Relaxed structures from a DFT study of CCHCHCHC adsorbed on Al/Ni-terminated NiAl(110) precovered with 8.5 O per nm²

They can include metastable forms and reference structures, such as a clean host or a free molecule. Learned potentials proposed many of the starting structures, and made any amorphous part.

A slab (Al32C5H3Ni32O8), relaxed in rev-vdW-DF2 with the first 32 atoms held:
80
Lattice="9.9787 0 0 -3.3262 9.408 0 0 0 22.5" pbc="T T F"
Ni 0 0 6
Al 2.495 0 6
Ni 4.989 0 6
Al 7.484 0 6
Al -0.832 2.352 6
Ni 1.663 2.352 6
Al 4.158 2.352 6
Ni 6.652 2.352 6
Ni -1.663 4.704 6
Al 0.832 4.704 6
Ni 3.326 4.704 6
Al 5.821 4.704 6
Al -2.495 7.056 6
Ni 0 7.056 6
Al 2.495 7.056 6
Ni 4.989 7.056 6
Al 0.832 1.176 8.037
Ni 3.326 1.176 8.037
Al 5.821 1.176 8.037
Ni 8.316 1.176 8.037
Ni 0 3.528 8.037
Al 2.495 3.528 8.037
Ni 4.989 3.528 8.037
Al 7.484 3.528 8.037
Al -0.832 5.88 8.037
Ni 1.663 5.88 8.037
Al 4.158 5.88 8.037
Ni 6.653 5.88 8.037
Ni -1.663 8.232 8.037
Al 0.832 8.232 8.037
Ni 3.326 8.232 8.037
Al 5.821 8.232 8.037
Al 2.475 0.015 10.01
Al 4.176 2.338 10.01
Al 0.847 4.728 9.952
Al 5.84 4.691 10.01
Al 2.477 7.033 9.952
Al 7.463 7.07 10.01
Al -0.817 2.374 10.068
Ni 3.317 4.71 10.101
Ni 0.007 7.051 10.101
Al 4.142 9.387 10.068
Ni 9.964 0.01 10.152
Ni 6.665 2.343 10.152
Ni 1.715 2.379 10.154
Ni -1.657 4.763 10.154
Ni 4.982 6.998 10.154
Ni 1.609 9.383 10.154
Ni 5.029 3.5 11.836
Ni -1.706 8.262 11.836
Ni 3.325 1.177 11.895
Ni 8.315 1.177 11.942
Ni 0.115 3.693 11.874
Ni 6.651 5.881 11.895
Ni 3.209 8.069 11.874
Ni 1.663 5.88 12.023
Al 5.855 1.137 12.39
Al 0.795 1.218 12.39
Al 7.533 3.509 12.39
Al 5.769 8.253 12.39
Al 2.44 3.509 12.69
Al -0.834 5.824 12.687
Al 4.157 5.938 12.69
Al 0.883 8.253 12.687
O 3.951 4.263 13.232
O -0.627 7.5 13.229
O 9.573 0.287 13.297
O 4.524 0.451 13.326
O 2.126 1.903 13.327
O 7.058 2.066 13.297
C 0.858 4.746 13.328
O 7.736 4.992 13.326
O 5.567 6.769 13.327
C 2.464 7.017 13.328
C 0.944 4.881 14.723
C 2.365 6.892 14.723
H 0.416 4.141 15.339
H 2.887 7.636 15.339
C 1.651 5.889 15.396
H 1.644 5.893 16.488

A slab (Al32C5H3Ni32O8), relaxed in rev-vdW-DF2 with the first 32 atoms held:
80
Lattice="9.9787 0 0 -3.3262 9.408 0 0 0 22.5" pbc="T T F"
Ni 0 0 6
Al 2.495 0 6
Ni 4.989 0 6
Al 7.484 0 6
Al -0.832 2.352 6
Ni 1.663 2.352 6
Al 4.158 2.352 6
Ni 6.652 2.352 6
Ni -1.663 4.704 6
Al 0.832 4.704 6
Ni 3.326 4.704 6
Al 5.821 4.704 6
Al -2.495 7.056 6
Ni 0 7.056 6
Al 2.495 7.056 6
Ni 4.989 7.056 6
Al 0.832 1.176 8.037
Ni 3.326 1.176 8.037
Al 5.821 1.176 8.037
Ni 8.316 1.176 8.037
Ni 0 3.528 8.037
Al 2.495 3.528 8.037
Ni 4.989 3.528 8.037
Al 7.484 3.528 8.037
Al -0.832 5.88 8.037
Ni 1.663 5.88 8.037
Al 4.158 5.88 8.037
Ni 6.653 5.88 8.037
Ni -1.663 8.232 8.037
Al 0.832 8.232 8.037
Ni 3.326 8.232 8.037
Al 5.821 8.232 8.037
Al 0.86 4.754 9.945
Al 4.109 9.365 9.945
Al 2.475 0.019 10.011
Al 4.146 2.349 10.035
Al 5.843 4.682 10.001
Al -2.486 7.054 10.031
Al 2.483 7.072 9.994
Ni 0.023 0.025 10.11
Al -0.83 2.365 10.094
Ni 6.636 2.38 10.125
Ni -1.645 4.695 10.131
Ni 3.347 4.701 10.148
Ni 5 6.992 10.107
Ni 1.659 2.367 10.155
Ni -0.02 7.102 10.186
Ni 1.604 9.406 10.171
Ni 8.133 0.934 11.81
Ni 3.231 1.202 11.891
Ni 5.03 3.52 11.878
Ni 0.176 3.852 11.922
Ni 6.53 5.92 11.894
Ni -1.733 8.314 11.891
Ni 1.666 5.91 12.014
Ni 3.383 8.191 11.99
Al 5.784 8.186 12.255
Al 4.165 5.895 12.358
Al 5.832 1.101 12.476
Al -0.885 5.925 12.58
Al 0.883 8.206 12.65
Al 7.67 3.397 12.672
Al 2.506 3.576 12.694
Al 0.524 1.295 12.786
O 9.106 2.385 13.079
O 6.206 2.637 13.248
O 7.688 5.077 13.24
O 4.419 0.42 13.275
O 2.042 1.999 13.312
O 3.95 4.39 13.294
C 0.898 4.886 13.347
C 2.547 7.038 13.287
O -0.605 7.51 13.282
O -3.05 9.042 13.309
C 0.975 4.982 14.733
C 2.479 6.923 14.686
H 0.415 4.265 15.348
H 3.051 7.644 15.284
C 1.737 5.965 15.388
H 1.75 5.982 16.479

A slab (Al32C5H3Ni32O8), relaxed in rev-vdW-DF2 with the first 32 atoms held:
80
Lattice="9.9787 0 0 -3.3262 9.408 0 0 0 22.5" pbc="T T F"
Ni 0 0 6
Al 2.495 0 6
Ni 4.989 0 6
Al 7.484 0 6
Al -0.832 2.352 6
Ni 1.663 2.352 6
Al 4.158 2.352 6
Ni 6.652 2.352 6
Ni -1.663 4.704 6
Al 0.832 4.704 6
Ni 3.326 4.704 6
Al 5.821 4.704 6
Al -2.495 7.056 6
Ni 0 7.056 6
Al 2.495 7.056 6
Ni 4.989 7.056 6
Al 0.832 1.176 8.037
Ni 3.326 1.176 8.037
Al 5.821 1.176 8.037
Ni 8.316 1.176 8.037
Ni 0 3.528 8.037
Al 2.495 3.528 8.037
Ni 4.989 3.528 8.037
Al 7.484 3.528 8.037
Al -0.832 5.88 8.037
Ni 1.663 5.88 8.037
Al 4.158 5.88 8.037
Ni 6.653 5.88 8.037
Ni -1.663 8.232 8.037
Al 0.832 8.232 8.037
Ni 3.326 8.232 8.037
Al 5.821 8.232 8.037
Al 0.867 4.753 9.938
Al 2.463 0.01 10.013
Al 4.151 2.361 10.038
Al 5.836 4.696 9.996
Al -2.49 7.056 10.037
Al 2.492 7.058 9.97
Al 4.134 9.346 9.962
Ni 0.003 0.009 10.15
Al -0.8 2.345 10.085
Ni 6.676 2.376 10.13
Ni -1.651 4.707 10.139
Ni 3.344 4.722 10.121
Ni 1.592 9.4 10.117
Ni 1.674 2.363 10.179
Ni 5.011 6.992 10.154
Ni -0.015 7.092 10.18
Ni 8.002 0.926 11.906
Ni 3.265 1.161 11.893
Ni 5.206 3.438 11.894
Ni 0.194 3.877 11.907
Ni 6.686 5.818 11.881
Ni 3.241 8.175 11.925
Ni -1.697 8.273 11.896
Ni 1.699 5.943 12.032
Al 5.738 1.14 12.291
Al 7.646 3.368 12.391
Al 5.694 8.226 12.483
Al 0.553 1.351 12.639
Al 2.525 3.535 12.56
Al 4.152 5.886 12.611
Al -0.864 5.873 12.743
Al 0.877 8.258 12.793
O 9.08 2.377 12.969
O 4.017 4.223 13.218
O -2.963 9.121 13.222
O 2.071 1.988 13.255
C 0.965 4.863 13.346
O 7.768 4.883 13.307
O 5.574 6.661 13.283
C 2.523 7.061 13.333
O 4.478 0.491 13.36
O -0.598 7.491 13.362
C 1.068 4.914 14.735
C 2.488 6.913 14.732
H 0.552 4.149 15.33
H 3.038 7.645 15.338
C 1.804 5.899 15.416
H 1.837 5.877 16.506

A slab (Al32Ni32O8), relaxed in rev-vdW-DF2 with the first 32 atoms held:
72
Lattice="9.9787 0 0 -3.3262 9.408 0 0 0 22.5" pbc="T T F"
Ni 0 0 6
Al 2.495 0 6
Ni 4.989 0 6
Al 7.484 0 6
Al -0.832 2.352 6
Ni 1.663 2.352 6
Al 4.158 2.352 6
Ni 6.652 2.352 6
Ni -1.663 4.704 6
Al 0.832 4.704 6
Ni 3.326 4.704 6
Al 5.821 4.704 6
Al -2.495 7.056 6
Ni 0 7.056 6
Al 2.495 7.056 6
Ni 4.989 7.056 6
Al 0.832 1.176 8.037
Ni 3.326 1.176 8.037
Al 5.821 1.176 8.037
Ni 8.316 1.176 8.037
Ni 0 3.528 8.037
Al 2.495 3.528 8.037
Ni 4.989 3.528 8.037
Al 7.484 3.528 8.037
Al -0.832 5.88 8.037
Ni 1.663 5.88 8.037
Al 4.158 5.88 8.037
Ni 6.653 5.88 8.037
Ni -1.663 8.232 8.037
Al 0.832 8.232 8.037
Ni 3.326 8.232 8.037
Al 5.821 8.232 8.037
Al 2.48 0.015 10.027
Al 4.171 2.339 10.028
Al 0.847 4.727 9.959
Al 5.838 4.696 10.028
Al 2.478 7.034 9.959
Al 7.466 7.065 10.027
Ni 9.973 0.004 10.145
Ni 6.656 2.35 10.145
Al -0.826 2.362 10.056
Ni 1.707 2.36 10.114
Ni -1.672 4.75 10.114
Ni 3.337 4.697 10.069
Ni 4.996 7.012 10.114
Ni -0.013 7.065 10.069
Ni 1.617 9.401 10.114
Al 4.15 9.399 10.056
Ni 0.103 3.676 11.814
Ni 3.221 8.085 11.814
Ni 3.325 1.177 11.919
Ni 8.315 1.177 11.943
Ni 5.02 3.506 11.863
Ni 1.663 5.88 11.871
Ni 6.651 5.881 11.919
Ni -1.697 8.256 11.862
Al 5.842 1.124 12.377
Al 0.808 1.231 12.377
Al 7.54 3.525 12.377
Al 5.761 8.236 12.377
Al 2.385 3.616 12.629
Al -0.716 5.808 12.626
Al 4.038 5.954 12.629
Al 0.938 8.147 12.626
O 3.915 4.288 13.234
O -0.591 7.474 13.231
O 4.556 0.343 13.3
O 9.609 0.261 13.272
O 2.094 2.011 13.301
O 7.021 2.091 13.272
O 7.847 4.999 13.3
O 5.455 6.763 13.301
